Relaxed structures from a DFT study of these cases:
- tetrakis(dimethylamido)hafnium adsorbed on a full inhibitor layer of acetylacetone (enol) (bound by Hacac + OH* → C5H7O2* + H2O; 3.6 per nm²) on amorphous Al2O3 with 7.2 OH per nm²
- the reaction [C5H7O2]* + Hf(NMe2)4 → NMe2* + [C5H7O2]Hf(NMe2)3* (Hf(NMe2)4 = tetrakis(dimethylamido)hafnium) at a full inhibitor layer of acetylacetone (enol) (bound by Hacac + OH* → C5H7O2* + H2O; 3.6 per nm²) on amorphous Al2O3 with 7.2 OH per nm²
- the reaction O-H* + Hf(NMe2)4 → O-Hf(NMe2)3* + HNMe2 (Hf(NMe2)4 = tetrakis(dimethylamido)hafnium) at a full inhibitor layer of acetylacetone (enol) (bound by Hacac + OH* → C5H7O2* + H2O; 3.6 per nm²) on amorphous Al2O3 with 7.2 OH per nm²
- tetrakis(dimethylamido)hafnium adsorbed on a full inhibitor layer of acetylacetone (enol) (bound by Hacac + OH* → C5H7O2* + H2O; 3.6 per nm²), less one molecule per cell, on amorphous Al2O3 with 7.2 OH per nm²
- the reaction O-H* + Hf(NMe2)4 → O-Hf(NMe2)3* + HNMe2 (Hf(NMe2)4 = tetrakis(dimethylamido)hafnium) at a full inhibitor layer of acetylacetone (enol) (bound by Hacac + OH* → C5H7O2* + H2O; 3.6 per nm²), less one molecule per cell, on amorphous Al2O3 with 7.2 OH per nm²
- the reaction [C5H7O2]* + Hf(NMe2)4 → NMe2* + [C5H7O2]Hf(NMe2)3* (Hf(NMe2)4 = tetrakis(dimethylamido)hafnium) at a full inhibitor layer of acetylacetone (enol) (bound by Hacac + OH* → C5H7O2* + H2O; 3.6 per nm²), less one molecule per cell, on amorphous Al2O3 with 7.2 OH per nm²

They can include metastable forms and reference structures, such as a clean host or a free molecule. Learned potentials proposed many of the starting structures, and made any amorphous part.

A slab (Al36C28H62HfN4O65), relaxed in r2SCAN+rVV10 with the first 52 atoms held:
196
Lattice="10.3634 0 0 -0.0736 10.699 0 0 0 35" pbc="T T F"
H 0.559 4.656 6
H 9.607 0.713 6.199
H 5.632 10.403 6.731
O 0.467 5.129 6.829
O 9.748 10.666 6.761
H 9.216 6.821 7.071
O 5.081 10.394 7.52
H 5.85 3.325 7.611
H 1.074 0.032 7.696
O 8.667 6.339 7.703
O 9.895 2.857 7.856
O 7.309 9.059 7.923
O 7.394 1.112 8.008
O 5.21 2.731 8.013
O 2.407 3.369 8.13
Al 9.449 4.684 8.081
Al 1.776 5.05 8.104
O 2.843 6.349 8.106
Al 8.641 10.293 8.097
O 1.708 0.529 8.281
Al 1.059 2.227 8.485
Al 5.694 1.061 8.626
O 7.882 4.029 8.639
O 9.609 8.793 8.656
Al 8.473 2.212 8.85
Al 5.698 9.097 8.78
Al 8.071 7.672 8.858
O 3.776 9.044 9.201
Al 3.864 3.176 9.336
O 0.419 4.942 9.326
O 9.387 0.712 9.424
Al 3.141 7.388 9.432
O 4.031 1.361 9.509
O 6.329 7.542 9.528
Al 2.936 10.63 9.5
O 5.972 10.427 9.972
Al 6.879 4.149 10.114
O 0.801 2.328 10.245
O 5.134 4.168 10.174
Al 10.305 8.272 10.16
O 1.593 7.613 10.329
O 9.011 7.104 10.36
O 7.605 2.534 10.503
O 2.728 4.054 10.619
Al 0.226 0.58 10.739
O 4.096 6.629 10.674
Al 0.954 4.024 10.781
O 1.936 10.629 10.955
O 7.274 5.504 11.122
Al 5.875 6.843 11.183
O 9.971 9.604 11.252
Al 4.009 4.947 11.604
Al 8.885 5.945 11.72
Al 5.884 10.134 11.66
O 10.027 4.531 11.948
Al 8.022 1.82 12.09
Al 1.997 7.272 12.062
O 9.743 1.319 12.218
O 6.387 8.451 12.204
O 2.458 5.638 12.505
O 6.882 0.581 12.567
O 5.235 5.957 12.599
O 0.27 7.412 12.62
O 4.381 10.503 12.567
Al 2.525 10.393 12.695
O 4.524 3.537 12.755
Al 10.076 9.103 12.892
O 2.734 8.536 13.058
O 7.697 3.129 13.222
O 2.271 1.402 13.347
O 8.606 5.948 13.548
O 0.837 10.209 13.567
Al 0.314 1.175 13.757
Al 3.489 2.554 13.802
Al 6.025 3.284 13.787
Al 9.551 4.357 13.802
Al 7.096 8.472 13.887
O 8.852 8.537 13.998
Al 5.318 0.174 14.122
Al 2.263 5.31 14.222
Al 5.157 6.102 14.295
O 0.214 2.898 14.398
Al 9.978 7 14.391
O 5.041 1.87 14.496
O 0.557 5.483 14.471
H 1.164 3.244 14.638
O 2.597 3.711 14.748
O 3.488 6.521 14.767
O 6.5 7.12 14.817
O 6.645 9.953 14.784
O 6 4.66 14.893
Al 2.885 8.259 14.912
O 9.288 0.913 14.964
O 3.861 9.903 15.039
O 1.013 8.072 15.148
O 8.636 4.18 15.413
Al 7.514 5.608 15.407
H 0.601 8.826 15.602
Al 9.024 2.511 15.795
Al 7.89 10.676 15.896
O 9.078 6.642 16.043
H 3.894 10.037 16.007
O 7.423 1.727 16.179
H 1.258 1.037 16.547
H 2.024 2.636 16.521
O 3.192 8.221 16.719
O 9.287 9.704 16.651
H 1.251 6.761 16.842
H 6.811 1.944 16.887
H 0.882 5.042 16.865
H 3.049 5.549 17
O 6.798 5.856 17.126
C 1.634 1.852 17.177
C 9.584 6.238 17.209
H 4.718 5.912 17.346
C 0.668 6.002 17.345
O 9.725 2.537 17.441
O 6.815 10.283 17.422
H 1.176 8.938 17.556
C 3.696 6.065 17.701
H 2.45 1.468 17.785
C 3.419 7.536 17.794
C 9.47 9.445 17.905
C 0.517 2.396 18.005
C 7.391 6.011 18.235
H 5.986 3.653 18.333
C 8.793 6.019 18.3
H 0.951 5.931 18.393
C 0.495 9.203 18.358
O 3.421 10.416 18.373
H 5.839 1.915 18.553
C 7.192 9.942 18.593
H 3.608 5.594 18.679
H 7.437 2.71 18.752
H 0.859 10.141 18.789
C 6.366 2.81 18.936
C 8.478 9.485 18.862
C 3.416 8.141 19.033
H 0.534 8.451 19.145
C 0.785 2.775 19.311
H 9.267 5.849 19.256
H 5.646 6.607 19.306
C 3.303 9.556 19.254
C 6.613 6.144 19.486
H 5.605 0.148 19.591
H 1.829 2.709 19.592
C 6.246 10.042 19.737
H 5.683 9.106 19.805
H 6.456 5.137 19.914
H 3.471 7.5 19.905
H 8.743 9.246 19.88
H 4.289 4.044 20.013
H 4.121 2.291 20.113
H 7.178 6.717 20.22
N 6.104 2.997 20.348
O 9.017 3.166 20.3
C 10.277 3.228 20.333
C 4.672 3.149 20.536
H 9.5 0.728 20.641
C 3.032 9.978 20.684
H 6.796 10.178 20.669
H 3.139 0.364 20.773
H 2.045 9.624 20.997
H 3.756 9.535 21.372
H 1.636 3.884 21.485
H 4.426 3.236 21.594
C 0.558 3.765 21.58
C 9.613 0.523 21.706
H 0.091 4.719 21.837
H 9.359 10.143 21.864
H 0.311 0.691 21.97
Hf 7.452 2.899 21.97
H 5.594 0.646 22.158
H 6.172 5.677 22.185
H 0.331 3.082 22.404
N 8.714 1.321 22.5
H 7.528 6.728 22.643
C 6.974 5.814 22.915
N 7.827 4.65 22.97
C 5.304 1.095 23.111
H 4.206 1.215 23.092
N 5.981 2.355 23.315
H 5.531 0.368 23.909
C 8.791 0.902 23.888
H 6.498 6.014 23.889
H 9.461 5.587 23.951
H 8.462 10.535 24.006
C 8.76 4.745 24.072
H 9.354 3.832 24.163
H 9.809 1.028 24.293
H 8.106 1.48 24.51
C 5.545 2.964 24.546
H 4.461 3.17 24.543
H 6.066 3.906 24.717
H 8.241 4.898 25.031
H 5.731 2.311 25.417

A slab (Al36C28H62HfN4O65), relaxed in r2SCAN+rVV10 with the first 52 atoms held:
196
Lattice="10.3634 0 0 -0.0736 10.699 0 0 0 35" pbc="T T F"
H 0.559 4.656 6
H 9.607 0.713 6.199
H 5.632 10.403 6.731
O 0.467 5.129 6.829
O 9.748 10.666 6.761
H 9.216 6.821 7.071
O 5.081 10.394 7.52
H 5.85 3.325 7.611
H 1.074 0.032 7.696
O 8.667 6.339 7.703
O 9.895 2.857 7.856
O 7.309 9.059 7.923
O 7.394 1.112 8.008
O 5.21 2.731 8.013
O 2.407 3.369 8.13
Al 9.449 4.684 8.081
Al 1.776 5.05 8.104
O 2.843 6.349 8.106
Al 8.641 10.293 8.097
O 1.708 0.529 8.281
Al 1.059 2.227 8.485
Al 5.694 1.061 8.626
O 7.882 4.029 8.639
O 9.609 8.793 8.656
Al 8.473 2.212 8.85
Al 5.698 9.097 8.78
Al 8.071 7.672 8.858
O 3.776 9.044 9.201
Al 3.864 3.176 9.336
O 0.419 4.942 9.326
O 9.387 0.712 9.424
Al 3.141 7.388 9.432
O 4.031 1.361 9.509
O 6.329 7.542 9.528
Al 2.936 10.63 9.5
O 5.972 10.427 9.972
Al 6.879 4.149 10.114
O 0.801 2.328 10.245
O 5.134 4.168 10.174
Al 10.305 8.272 10.16
O 1.593 7.613 10.329
O 9.011 7.104 10.36
O 7.605 2.534 10.503
O 2.728 4.054 10.619
Al 0.226 0.58 10.739
O 4.096 6.629 10.674
Al 0.954 4.024 10.781
O 1.936 10.629 10.955
O 7.274 5.504 11.122
Al 5.875 6.843 11.183
O 9.971 9.604 11.252
Al 4.009 4.947 11.604
Al 8.884 5.944 11.718
Al 5.881 10.133 11.657
O 10.029 4.534 11.947
Al 8.02 1.822 12.092
Al 2.002 7.272 12.067
O 9.738 1.316 12.213
O 6.39 8.456 12.204
O 2.464 5.638 12.512
O 6.868 0.589 12.568
O 5.234 5.958 12.599
O 0.276 7.413 12.624
O 4.379 10.499 12.568
Al 2.524 10.388 12.692
O 4.527 3.539 12.757
Al 10.079 9.104 12.891
O 2.734 8.534 13.072
O 7.698 3.132 13.224
O 2.278 1.399 13.337
O 8.607 5.949 13.544
O 0.841 10.208 13.564
Al 0.315 1.172 13.748
Al 3.492 2.552 13.798
Al 6.028 3.291 13.788
Al 9.551 4.363 13.801
Al 7.103 8.483 13.888
O 8.857 8.539 13.997
Al 5.334 0.178 14.109
Al 2.263 5.306 14.23
Al 5.158 6.11 14.296
O 0.213 2.899 14.379
Al 9.979 7.002 14.389
O 5.049 1.871 14.499
O 0.558 5.485 14.475
H 1.168 3.246 14.629
O 2.588 3.7 14.746
O 3.488 6.521 14.779
O 6.5 7.129 14.806
O 6.66 9.97 14.784
O 6.004 4.666 14.894
Al 2.885 8.253 14.937
O 9.285 0.906 14.952
O 3.901 9.863 15.051
O 1.015 8.07 15.163
O 8.648 4.185 15.423
Al 7.516 5.613 15.408
H 0.605 8.8 15.654
Al 9.098 2.521 15.788
Al 7.959 -0.001 15.91
O 9.065 6.656 16.027
H 3.983 9.976 16.015
H 2.065 2.03 16.115
H 1.005 0.599 16.21
O 7.509 1.759 16.259
O 9.224 9.699 16.713
C 1.618 1.297 16.79
H 1.236 6.652 16.786
O 3.168 8.213 16.775
H 6.91 2.009 16.968
H 0.752 4.97 17.001
H 3.02 5.493 16.972
O 6.769 5.918 17.108
C 9.546 6.305 17.219
H 2.41 0.745 17.288
O 10.007 2.541 17.33
H 4.687 5.892 17.299
C 0.613 5.991 17.371
O 6.745 10.312 17.401
C 3.668 6.007 17.674
H 1.017 8.77 17.653
C 0.75 2.023 17.77
C 3.358 7.47 17.821
C 9.393 9.529 17.988
C 7.332 6.203 18.207
C 8.73 6.212 18.31
H 6.383 3.705 18.449
H 0.906 6.021 18.418
C 0.387 9.16 18.446
H 3.61 5.505 18.639
C 7.114 10.123 18.609
H 8.053 3.136 18.738
O 3.268 10.304 18.666
H 6.68 2.01 18.822
H 0.866 10.072 18.813
C 8.414 9.743 18.939
C 1.2 2.131 19.073
C 7.018 3.035 19.058
H 5.672 7.142 19.138
C 3.313 7.982 19.106
H 2.173 1.689 19.248
H 9.177 6.125 19.289
H 0.352 8.453 19.275
H 5.329 0.15 19.35
C 6.505 6.489 19.404
C 3.206 9.362 19.467
C 6.128 10.315 19.708
H 6.095 5.557 19.803
H 3.374 7.265 19.916
H 8.67 9.591 19.979
H 5.804 9.34 20.084
C 0.569 2.691 20.212
O 9.753 3.139 20.234
H 7.113 6.947 20.183
H 4.846 3.929 20.262
H 0.388 5.322 20.395
H 6.667 0.147 20.54
H 5.053 2.205 20.533
N 6.872 3.295 20.472
C 5.463 3.19 20.811
C 3 9.667 20.937
H 0.081 6.965 21.005
H 1.923 9.727 21.132
H 3.433 10.638 21.178
H 2.45 2.726 21.272
C 0.278 5.917 21.302
H 8.529 0.692 21.433
C 1.381 2.687 21.482
H 3.408 8.897 21.593
H 1.262 5.933 21.805
H 5.301 3.34 21.878
Hf 8.353 3.703 21.923
H 1.175 1.759 22.023
H 1.079 3.51 22.13
N 9.608 5.391 22.16
H 6.849 6.217 22.42
H 9.892 0.21 22.453
C 8.899 0.697 22.461
H 5.289 5.538 22.93
N 8.964 2.047 22.958
H 8.241 0.053 23.067
C 6.357 5.626 23.198
H 9.38 7.24 23.188
N 6.989 4.333 23.338
C 9.605 6.177 23.385
H 0.228 6.153 23.876
H 8.866 5.799 24.09
H 6.403 6.211 24.131
H 0.248 1.751 24.259
C 9.574 2.123 24.265
H 5.303 3.454 24.272
C 6.388 3.594 24.423
H 6.842 2.607 24.512
H 9.594 3.157 24.62
H 9.024 1.528 25.01
H 6.501 4.116 25.387

A slab (Al36C28H62HfN4O65), relaxed in r2SCAN+rVV10 with the first 52 atoms held:
196
Lattice="10.3634 0 0 -0.0736 10.699 0 0 0 35" pbc="T T F"
H 0.559 4.656 6
H 9.607 0.713 6.199
H 5.632 10.403 6.731
O 0.467 5.129 6.829
O 9.748 10.666 6.761
H 9.216 6.821 7.071
O 5.081 10.394 7.52
H 5.85 3.325 7.611
H 1.074 0.032 7.696
O 8.667 6.339 7.703
O 9.895 2.857 7.856
O 7.309 9.059 7.923
O 7.394 1.112 8.008
O 5.21 2.731 8.013
O 2.407 3.369 8.13
Al 9.449 4.684 8.081
Al 1.776 5.05 8.104
O 2.843 6.349 8.106
Al 8.641 10.293 8.097
O 1.708 0.529 8.281
Al 1.059 2.227 8.485
Al 5.694 1.061 8.626
O 7.882 4.029 8.639
O 9.609 8.793 8.656
Al 8.473 2.212 8.85
Al 5.698 9.097 8.78
Al 8.071 7.672 8.858
O 3.776 9.044 9.201
Al 3.864 3.176 9.336
O 0.419 4.942 9.326
O 9.387 0.712 9.424
Al 3.141 7.388 9.432
O 4.031 1.361 9.509
O 6.329 7.542 9.528
Al 2.936 10.63 9.5
O 5.972 10.427 9.972
Al 6.879 4.149 10.114
O 0.801 2.328 10.245
O 5.134 4.168 10.174
Al 10.305 8.272 10.16
O 1.593 7.613 10.329
O 9.011 7.104 10.36
O 7.605 2.534 10.503
O 2.728 4.054 10.619
Al 0.226 0.58 10.739
O 4.096 6.629 10.674
Al 0.954 4.024 10.781
O 1.936 10.629 10.955
O 7.274 5.504 11.122
Al 5.875 6.843 11.183
O 9.971 9.604 11.252
Al 4.009 4.947 11.604
Al 5.874 10.126 11.649
Al 8.885 5.935 11.719
O 10.025 4.537 11.938
Al 8.011 1.831 12.09
Al 2.016 7.282 12.074
O 9.722 1.307 12.202
O 6.403 8.447 12.183
O 6.814 0.638 12.534
O 2.486 5.648 12.524
O 5.238 5.969 12.61
O 0.289 7.417 12.626
O 4.367 10.48 12.557
Al 2.518 10.395 12.693
O 4.533 3.551 12.767
Al 10.083 9.108 12.893
O 2.722 8.544 13.102
O 7.698 3.138 13.236
O 2.31 1.387 13.37
O 8.611 5.928 13.563
O 0.832 10.222 13.569
Al 0.282 1.185 13.752
Al 3.502 2.561 13.82
Al 6.028 3.3 13.806
Al 9.556 4.327 13.812
Al 7.12 8.462 13.86
O 8.874 8.509 13.997
Al 5.357 0.197 14.058
Al 2.284 5.305 14.237
O 0.265 2.914 14.281
Al 5.166 6.124 14.305
Al 10.004 6.991 14.371
O 5.054 1.871 14.5
O 0.573 5.476 14.452
H 1.173 3.239 14.588
O 6.686 9.976 14.648
O 2.662 3.727 14.802
O 3.497 6.548 14.81
O 6.521 7.13 14.822
O 9.268 0.934 14.931
O 6.008 4.682 14.924
Al 2.891 8.266 14.978
O 3.998 9.781 15.091
O 1.03 8.065 15.199
O 8.628 4.149 15.441
Al 7.543 5.623 15.4
H 0.608 8.787 15.692
Al 7.87 0.021 15.87
Al 8.836 2.442 15.868
O 9.142 6.619 16.034
H 4.292 9.812 16.017
H 1.096 0.713 16.407
O 7.432 1.61 16.461
H 2.13 2.146 16.533
H 0.819 4.799 16.748
H 1.359 6.476 16.706
O 9.106 9.731 16.722
H 3.233 5.427 16.848
O 3.093 8.213 16.929
C 1.586 1.391 17.114
O 6.486 9.941 17.104
C 0.729 5.775 17.234
O 6.881 6.012 17.182
C 9.677 6.168 17.161
O 9.88 2.558 17.334
H 6.093 3.53 17.277
H 4.799 6.077 17.261
H 4.725 1.572 17.414
C 3.77 5.98 17.612
H 2.28 0.823 17.731
H 0.743 8.68 17.835
C 0.527 2.066 17.929
C 3.213 7.354 17.892
C 9.131 9.485 17.988
H 6.792 1.569 18.147
C 6.4 3.467 18.322
H 1.042 5.687 18.271
C 8.921 6.039 18.292
C 7.524 6.121 18.266
C 6.723 9.604 18.299
H 7.456 3.714 18.399
C 4.799 1.729 18.494
H 3.778 5.381 18.522
C 0.085 9.157 18.559
N 6.196 2.096 18.825
H 4.136 2.556 18.762
C 8.021 9.517 18.818
H 5.795 4.155 18.91
H 5.362 8.146 18.855
H 4.68 9.734 18.887
H 0.581 10.084 18.861
H 4.476 0.847 19.034
C 5.58 9.178 19.123
H 9.417 5.828 19.229
C 2.898 7.585 19.23
C 0.697 2.212 19.31
H -0.005 8.531 19.445
H 5.748 6.265 19.484
O 2.678 9.937 19.509
C 6.829 6.252 19.578
H 1.678 1.976 19.704
H 2.941 6.699 19.855
C 2.582 8.78 19.942
H 8.149 9.244 19.855
O 8.831 2.626 20.024
H 7.167 7.164 20.072
C 10.091 2.613 20.238
H 7.125 5.41 20.213
H 5.791 9.214 20.189
H 9.567 0.102 20.845
Hf 6.944 2.047 21.014
H 4.707 4.403 20.986
H 3.245 0.885 21.136
H 3.935 2.506 21.095
H 1.143 8.026 21.363
C 2.098 8.562 21.371
C 3.957 1.557 21.634
C 0.208 3.042 21.596
N 5.295 0.99 21.66
H 1.267 2.837 21.743
H 0.046 4.121 21.688
H 4.471 9.727 21.843
C 9.289 0.038 21.898
N 6.543 3.865 21.883
C 5.294 4.599 21.888
H 5.48 5.681 21.913
H 2.8 7.947 21.94
H 1.964 9.521 21.869
H 8.98 9.681 22.12
N 8.18 0.908 22.197
H 6.157 9.941 22.349
C 5.172 10.41 22.336
H 9.978 2.557 22.371
H 10.182 0.286 22.495
H 3.589 1.754 22.655
H 4.668 4.356 22.759
H 7.688 5.405 22.774
C 7.402 4.355 22.945
H 8.319 3.769 23.014
H 4.829 10.518 23.379
C 7.9 0.925 23.619
H 7.018 1.535 23.84
H 6.904 4.309 23.926
H 7.631 10.615 24.014
H 8.746 1.338 24.192

A slab (Al36C26H55HfN3O65), relaxed in r2SCAN+rVV10 with the first 52 atoms held:
186
Lattice="10.3634 0 0 -0.0736 10.699 0 0 0 35" pbc="T T F"
H 0.559 4.656 6
H 9.607 0.713 6.199
H 5.632 10.403 6.731
O 0.467 5.129 6.829
O 9.748 10.666 6.761
H 9.216 6.821 7.071
O 5.081 10.394 7.52
H 5.85 3.325 7.611
H 1.074 0.032 7.696
O 8.667 6.339 7.703
O 9.895 2.857 7.856
O 7.309 9.059 7.923
O 7.394 1.112 8.008
O 5.21 2.731 8.013
O 2.407 3.369 8.13
Al 9.449 4.684 8.081
Al 1.776 5.05 8.104
O 2.843 6.349 8.106
Al 8.641 10.293 8.097
O 1.708 0.529 8.281
Al 1.059 2.227 8.485
Al 5.694 1.061 8.626
O 7.882 4.029 8.639
O 9.609 8.793 8.656
Al 8.473 2.212 8.85
Al 5.698 9.097 8.78
Al 8.071 7.672 8.858
O 3.776 9.044 9.201
Al 3.864 3.176 9.336
O 0.419 4.942 9.326
O 9.387 0.712 9.424
Al 3.141 7.388 9.432
O 4.031 1.361 9.509
O 6.329 7.542 9.528
Al 2.936 10.63 9.5
O 5.972 10.427 9.972
Al 6.879 4.149 10.114
O 0.801 2.328 10.245
O 5.134 4.168 10.174
Al 10.305 8.272 10.16
O 1.593 7.613 10.329
O 9.011 7.104 10.36
O 7.605 2.534 10.503
O 2.728 4.054 10.619
Al 0.226 0.58 10.739
O 4.096 6.629 10.674
Al 0.954 4.024 10.781
O 1.936 10.629 10.955
O 7.274 5.504 11.122
Al 5.875 6.843 11.183
O 9.971 9.604 11.252
Al 4.009 4.947 11.604
Al 5.879 10.109 11.648
Al 8.884 5.947 11.73
O 10.026 4.55 11.932
Al 8.008 1.818 12.08
Al 2.002 7.274 12.077
O 9.707 1.286 12.203
O 6.422 8.47 12.238
O 2.479 5.644 12.524
O 6.836 0.599 12.559
O 5.231 5.967 12.596
O 0.271 7.393 12.63
O 4.389 10.478 12.566
O 4.533 3.523 12.708
Al 2.532 10.389 12.694
Al 10.081 9.089 12.894
O 2.701 8.549 13.1
O 7.707 3.156 13.175
O 2.337 1.36 13.363
O 8.608 5.898 13.589
O 0.801 10.224 13.594
Al 0.25 1.176 13.75
Al 6.036 3.322 13.704
Al 3.527 2.543 13.788
Al 9.57 4.304 13.786
Al 5.438 0.208 14.046
O 8.889 8.498 14.02
Al 7.136 8.552 13.954
O 0.304 2.91 14.191
Al 2.29 5.295 14.241
Al 5.182 6.151 14.289
Al 10.001 6.977 14.414
O 5.116 1.886 14.459
H 1.219 3.216 14.525
O 0.579 5.466 14.485
O 2.678 3.706 14.756
O 6.034 4.682 14.81
O 3.508 6.542 14.79
O 6.523 7.16 14.813
O 6.772 10.091 14.815
O 9.212 1.034 14.992
Al 2.909 8.25 14.983
O 4.063 9.741 15.063
O 1.036 8.047 15.214
Al 7.562 5.574 15.31
O 8.678 4.086 15.434
H 0.617 8.802 15.657
H 1.453 0.327 16.003
Al 9.245 2.526 16.011
H 4.318 9.798 15.998
Al 8 0.167 16.104
O 9.074 6.573 16.059
H 2.819 1.424 16.191
C 2.067 0.852 16.741
O 9.189 9.707 16.728
O 0.447 2.591 16.845
H 2.992 5.414 16.824
H 1.189 6.495 16.826
H 6.147 3.063 16.857
O 3.132 8.196 16.91
H 5.019 1.712 16.968
H 0.759 4.793 16.979
O 6.749 5.781 16.989
H 4.645 5.874 17.131
O 8.185 1.733 17.204
C 9.514 6.09 17.221
O 6.604 10.293 17.304
H 2.556 0.129 17.394
H 4.503 3.343 17.423
C 0.582 5.795 17.383
C 1.216 1.804 17.506
C 5.346 2.638 17.458
C 3.638 5.899 17.547
H 0.743 8.298 17.685
C 3.237 7.316 17.864
C 9.165 9.165 17.903
C 7.269 5.943 18.127
C 8.664 5.869 18.275
H 0.866 5.795 18.434
C 0.116 8.767 18.437
C 6.81 9.635 18.376
H 3.634 5.294 18.452
C 8.032 9.038 18.683
H 0.646 9.68 18.718
N 5.769 2.369 18.822
H 4.772 9.32 18.776
C 1.349 1.886 18.881
H 5.722 7.067 18.98
H 4.092 1.148 19.121
C 3.025 7.563 19.218
H 2.123 1.3 19.345
Hf 7.761 2.403 19.289
O 9.785 3.15 19.341
H 9.088 5.688 19.25
C 6.349 6.218 19.253
H 0.039 8.13 19.316
C 5.679 9.562 19.322
H 5.688 5.367 19.396
O 2.688 9.903 19.462
C 4.602 2 19.584
H 3.87 2.823 19.629
H 8.126 8.534 19.632
C 0.545 2.672 19.705
H 5.532 10.554 19.741
H 3.117 6.685 19.846
H 9.959 0.265 19.946
C 2.723 8.762 19.936
H 5.842 8.857 20.134
H 6.883 6.42 20.176
H 4.84 1.716 20.612
N 8.097 0.933 20.667
C 9.336 0.21 20.836
N 7.427 3.898 20.776
H 5.32 3.808 20.858
H 9.087 9.845 21.049
C 1.026 2.955 21.099
H 9.4 4.572 21.054
H 1.34 4.003 21.153
H 1.88 2.33 21.354
C 2.431 8.575 21.415
C 6.17 4.098 21.468
H 1.509 8.001 21.546
C 8.442 4.559 21.564
H 9.921 0.605 21.682
H 6.369 1.377 21.79
H 0.225 2.821 21.824
H 6.028 5.154 21.752
H 8.159 5.606 21.781
C 7.294 0.807 21.863
H 3.227 8.013 21.909
H 2.315 9.547 21.892
H 6.95 10.456 22.052
H 6.119 3.529 22.412
H 8.593 4.084 22.551
H 7.834 1.171 22.752

A slab (Al36C20H38O65), relaxed in r2SCAN+rVV10 with the first 52 atoms held:
159
Lattice="10.3634 0 0 -0.0736 10.699 0 0 0 30" pbc="T T F"
H 0.559 4.656 6
H 9.607 0.713 6.199
H 5.632 10.403 6.731
O 0.467 5.129 6.829
O 9.748 10.666 6.761
H 9.216 6.821 7.071
O 5.081 10.394 7.52
H 5.85 3.325 7.611
H 1.074 0.032 7.696
O 8.667 6.339 7.703
O 9.895 2.857 7.856
O 7.309 9.059 7.923
O 7.394 1.112 8.008
O 5.21 2.731 8.013
O 2.407 3.369 8.13
Al 9.449 4.684 8.081
Al 1.776 5.05 8.104
O 2.843 6.349 8.106
Al 8.641 10.293 8.097
O 1.708 0.529 8.281
Al 1.059 2.227 8.485
Al 5.694 1.061 8.626
O 7.882 4.029 8.639
O 9.609 8.793 8.656
Al 8.473 2.212 8.85
Al 5.698 9.097 8.78
Al 8.071 7.672 8.858
O 3.776 9.044 9.201
Al 3.864 3.176 9.336
O 0.419 4.942 9.326
O 9.387 0.712 9.424
Al 3.141 7.388 9.432
O 4.031 1.361 9.509
O 6.329 7.542 9.528
Al 2.936 10.63 9.5
O 5.972 10.427 9.972
Al 6.879 4.149 10.114
O 0.801 2.328 10.245
O 5.134 4.168 10.174
Al 10.305 8.272 10.16
O 1.593 7.613 10.329
O 9.011 7.104 10.36
O 7.605 2.534 10.503
O 2.728 4.054 10.619
Al 0.226 0.58 10.739
O 4.096 6.629 10.674
Al 0.954 4.024 10.781
O 1.936 10.629 10.955
O 7.274 5.504 11.122
Al 5.875 6.843 11.183
O 9.971 9.604 11.252
Al 4.009 4.947 11.604
Al 8.88 5.948 11.728
Al 5.949 10.127 11.665
O 10.026 4.579 11.926
Al 8.07 1.822 12.07
Al 1.972 7.26 12.066
O 9.771 1.285 12.22
O 6.416 8.42 12.207
O 7.02 0.521 12.542
O 2.463 5.644 12.533
O 5.229 5.962 12.607
O 0.234 7.426 12.632
O 4.431 10.471 12.555
O 4.555 3.514 12.721
Al 2.564 10.37 12.686
Al 10.04 9.127 12.88
O 2.729 8.528 13.041
O 7.725 3.13 13.194
O 2.352 1.345 13.377
O 8.62 5.934 13.601
O 0.817 10.204 13.605
Al 0.391 1.234 13.743
Al 6.055 3.253 13.744
Al 3.533 2.553 13.805
Al 9.586 4.317 13.812
Al 7.079 8.426 13.897
O 0.403 2.989 14.015
O 8.839 8.605 14.048
Al 5.234 0.124 14.167
Al 2.29 5.308 14.257
Al 5.171 6.064 14.308
Al 10.002 7.006 14.411
O 5.085 1.843 14.465
H 1.228 3.266 14.51
O 0.587 5.508 14.542
O 2.738 3.742 14.777
O 3.521 6.526 14.817
O 6.604 9.929 14.77
O 6.039 4.621 14.856
O 6.51 7.083 14.852
Al 2.896 8.249 14.898
O 9.432 1.059 15.038
H 0.774 9.053 15.012
O 3.809 9.892 15.022
O 1.021 8.112 15.122
O 8.698 4.103 15.447
Al 7.546 5.538 15.383
Al 8.079 0.031 15.548
H 3.727 10.158 15.996
O 9.057 6.66 16.059
Al 8.984 2.538 16.225
O 7.411 1.525 16.279
O 0.406 2.591 16.738
O 3.049 8.265 16.711
O 8.545 9.745 16.894
H 2.759 3.602 16.956
H 0.91 5.37 16.995
H 1.194 7.094 16.959
H 0.771 0.01 17.146
H 6.948 1.381 17.127
O 6.809 5.641 17.132
C 9.536 6.438 17.261
H 0.653 8.978 17.354
O 3.65 0.102 17.469
C 0.628 6.321 17.462
H 2.905 2.011 17.634
H 2.983 5.868 17.584
H 4.692 6.181 17.644
C 0.984 2.876 17.848
C 2.46 2.998 17.816
C 0.361 9.915 17.822
C 3.507 7.925 17.854
O 8.518 2.892 18.035
C 9.244 10.008 17.967
C 3.735 6.465 18.089
C 7.364 5.892 18.239
C 8.718 6.224 18.347
H 0.871 6.283 18.521
O 6.566 0.31 18.614
C 3.657 10.271 18.597
H 2.857 3.404 18.746
C 3.752 8.869 18.833
H 0.881 10.027 18.771
C 0.274 3.044 19.039
C 9.245 2.998 19.073
H 3.751 6.218 19.149
C 8.692 10.323 19.184
H 9.18 6.201 19.322
H 5.841 4.968 19.423
C 6.549 5.792 19.489
C 7.318 10.636 19.455
H 5.98 6.72 19.596
H 4.348 1.32 19.657
C 3.667 0.482 19.801
H 3.981 8.53 19.836
H 2.649 0.879 19.876
H 0.822 3.211 19.957
H 9.373 10.332 20.027
H 7.458 3.084 20.242
C 8.535 3.067 20.394
H 7.184 5.684 20.365
H 3.831 10.662 20.729
C 6.869 10.512 20.9
H 8.796 2.189 20.989
H 8.85 3.945 20.962
H 6.237 9.622 20.976
H 6.329 0.669 21.18
H 7.7 10.4 21.596
